Relaxed crystal structures

Sn4SeS3 (P-1), relaxed in r2SCAN+rVV10:
{"group": "P-1", "cell": {"a": 6.016, "b": 6.014, "c": 11.939, "alpha": 102.86, "beta": 102.85, "gamma": 96.64}, "sites": [["Sn", "2i", 0.1111, 0.2504, 0.111], ["Sn", "2i", 0.2396, 0.6219, 0.6234], ["Sn", "2i", 0.2484, 0.8675, 0.3793], ["Sn", "2i", 0.3812, 0.2513, 0.882], ["Se", "2i", 0.2878, 0.3128, 0.3512], ["S", "2i", 0.2041, 0.1986, 0.6527], ["S", "2i", 0.1947, 0.707, 0.1482], ["S", "2i", 0.3102, 0.7968, 0.8536]]}

Sn4TeS3 (P-1), relaxed in r2SCAN+rVV10:
{"group": "P-1", "cell": {"a": 6.207, "b": 6.197, "c": 11.98, "alpha": 102.65, "beta": 102.68, "gamma": 97.97}, "sites": [["Sn", "2i", 0.0911, 0.2527, 0.097], ["Sn", "2i", 0.2339, 0.6259, 0.6314], ["Sn", "2i", 0.2377, 0.847, 0.3746], ["Sn", "2i", 0.3867, 0.2501, 0.8865], ["Te", "2i", 0.2811, 0.3115, 0.352], ["S", "2i", 0.1987, 0.2149, 0.6594], ["S", "2i", 0.1996, 0.701, 0.1436], ["S", "2i", 0.3141, 0.8073, 0.8602]]}

Si4SeS3 (P-1), relaxed in r2SCAN+rVV10:
{"group": "P-1", "cell": {"a": 5.756, "b": 5.758, "c": 10.751, "alpha": 100.56, "beta": 100.29, "gamma": 108.63}, "sites": [["Si", "2i", 0.1396, 0.2221, 0.1117], ["Si", "2i", 0.2116, 0.6506, 0.6271], ["Si", "2i", 0.2676, 0.8328, 0.3716], ["Si", "2i", 0.3557, 0.2802, 0.884], ["Se", "2i", 0.341, 0.2525, 0.3455], ["S", "2i", 0.1549, 0.2621, 0.6632], ["S", "2i", 0.2499, 0.6526, 0.1509], ["S", "2i", 0.2515, 0.852, 0.849]]}

Ge4TeS3 (P-1), relaxed in r2SCAN+rVV10:
{"group": "P-1", "cell": {"a": 5.927, "b": 5.927, "c": 11.389, "alpha": 101.75, "beta": 101.1, "gamma": 101.68}, "sites": [["Ge", "2i", 0.1009, 0.2484, 0.1066], ["Ge", "2i", 0.2396, 0.6345, 0.6402], ["Ge", "2i", 0.2272, 0.83, 0.3601], ["Ge", "2i", 0.383, 0.2537, 0.8838], ["Te", "2i", 0.2888, 0.2932, 0.3531], ["S", "2i", 0.1952, 0.2361, 0.6683], ["S", "2i", 0.209, 0.6853, 0.1431], ["S", "2i", 0.3014, 0.8212, 0.8574]]}
